Relaxed structures from a DFT study of the etch step SF6(g) → 3 F (each on 1 Re) + SF3 (near the surface, with no covalent bond to it), where the SF3 is held as a cation (SF6 breaking its S-F bond) on bare Re(0001)

They can include metastable forms and reference structures, such as a clean host or a free molecule. Learned potentials proposed many of the starting structures, and made any amorphous part.

A slab (F6Re64S), relaxed in r2SCAN+rVV10 with the first 32 atoms held:
71
Lattice="11.006 0 0 -5.503 9.5315 0 0 0 25" pbc="T T F"
Re 0 1.589 6
Re 2.752 1.589 6
Re 5.503 1.589 6
Re 8.255 1.589 6
Re -1.376 3.971 6
Re 1.376 3.971 6
Re 4.127 3.971 6
Re 6.879 3.971 6
Re -2.752 6.354 6
Re 0 6.354 6
Re 2.752 6.354 6
Re 5.503 6.354 6
Re -4.127 8.737 6
Re -1.376 8.737 6
Re 1.376 8.737 6
Re 4.127 8.737 6
Re 1.376 0.794 8.226
Re 4.127 0.794 8.226
Re 6.879 0.794 8.226
Re 9.63 0.794 8.226
Re 0 3.177 8.226
Re 2.752 3.177 8.226
Re 5.503 3.177 8.226
Re 8.255 3.177 8.226
Re -1.376 5.56 8.226
Re 1.376 5.56 8.226
Re 4.127 5.56 8.226
Re 6.879 5.56 8.226
Re -2.752 7.943 8.226
Re 0 7.943 8.226
Re 2.752 7.943 8.226
Re 5.503 7.943 8.226
Re 0 1.589 10.519
Re 2.752 1.588 10.519
Re 5.503 1.588 10.52
Re 8.254 1.588 10.519
Re -1.376 3.971 10.518
Re 1.376 3.972 10.518
Re 4.128 3.971 10.519
Re 6.878 3.972 10.519
Re -2.751 6.354 10.519
Re 0 6.354 10.519
Re 2.751 6.354 10.52
Re 5.503 6.354 10.519
Re -4.127 8.737 10.52
Re -1.376 8.738 10.519
Re 1.376 8.738 10.519
Re 4.127 8.737 10.519
Re 1.376 0.792 12.61
Re 4.128 0.794 12.611
Re 6.879 0.795 12.61
Re 9.629 0.792 12.61
Re 0 3.173 12.606
Re 2.754 3.175 12.606
Re 5.503 3.177 12.61
Re 8.253 3.176 12.606
Re -1.379 5.562 12.606
Re 1.378 5.561 12.606
Re 4.13 5.56 12.609
Re 6.877 5.56 12.61
Re -2.753 7.944 12.61
Re -0.001 7.946 12.606
Re 2.752 7.945 12.609
Re 5.503 7.943 12.61
F 1.223 5.46 15.682
F 0.105 3.529 15.826
F -1.008 5.464 15.826
S 0.164 4.851 16.693
F 1.335 4.24 17.545
F 0.224 6.171 17.544
F -0.888 4.246 17.69

A slab (F6Re64S), relaxed in r2SCAN+rVV10 with the first 32 atoms held:
71
Lattice="11.006 0 0 -5.503 9.5315 0 0 0 25" pbc="T T F"
Re 0 1.589 6
Re 2.752 1.589 6
Re 5.503 1.589 6
Re 8.255 1.589 6
Re -1.376 3.971 6
Re 1.376 3.971 6
Re 4.127 3.971 6
Re 6.879 3.971 6
Re -2.752 6.354 6
Re 0 6.354 6
Re 2.752 6.354 6
Re 5.503 6.354 6
Re -4.127 8.737 6
Re -1.376 8.737 6
Re 1.376 8.737 6
Re 4.127 8.737 6
Re 1.376 0.794 8.226
Re 4.127 0.794 8.226
Re 6.879 0.794 8.226
Re 9.63 0.794 8.226
Re 0 3.177 8.226
Re 2.752 3.177 8.226
Re 5.503 3.177 8.226
Re 8.255 3.177 8.226
Re -1.376 5.56 8.226
Re 1.376 5.56 8.226
Re 4.127 5.56 8.226
Re 6.879 5.56 8.226
Re -2.752 7.943 8.226
Re 0 7.943 8.226
Re 2.752 7.943 8.226
Re 5.503 7.943 8.226
Re 0 1.589 10.519
Re 2.751 1.589 10.519
Re 5.503 1.588 10.519
Re 8.254 1.589 10.519
Re -1.376 3.972 10.519
Re 1.376 3.972 10.519
Re 4.127 3.972 10.519
Re 6.879 3.972 10.519
Re -2.751 6.355 10.519
Re 0 6.354 10.519
Re 2.751 6.354 10.52
Re 5.503 6.355 10.519
Re -4.128 8.738 10.519
Re -1.375 8.737 10.518
Re 1.376 8.737 10.519
Re 4.127 8.737 10.519
Re 1.376 0.796 12.607
Re 4.13 0.796 12.607
Re 6.879 0.795 12.611
Re 9.627 0.796 12.607
Re -0.001 3.179 12.609
Re 2.753 3.179 12.609
Re 5.503 3.177 12.61
Re 8.254 3.178 12.61
Re -1.375 5.559 12.61
Re 1.375 5.56 12.61
Re 4.126 5.559 12.61
Re 6.878 5.557 12.608
Re -2.75 7.942 12.607
Re 0.001 7.943 12.609
Re 2.75 7.943 12.609
Re 5.501 7.943 12.607
F 1.584 0.655 15.728
F -3.163 8.086 15.848
F 5.649 8.489 15.91
S -4.109 8.984 16.742
F 0.451 0.349 17.623
F -2.862 9.481 17.56
F -4.299 7.786 17.742
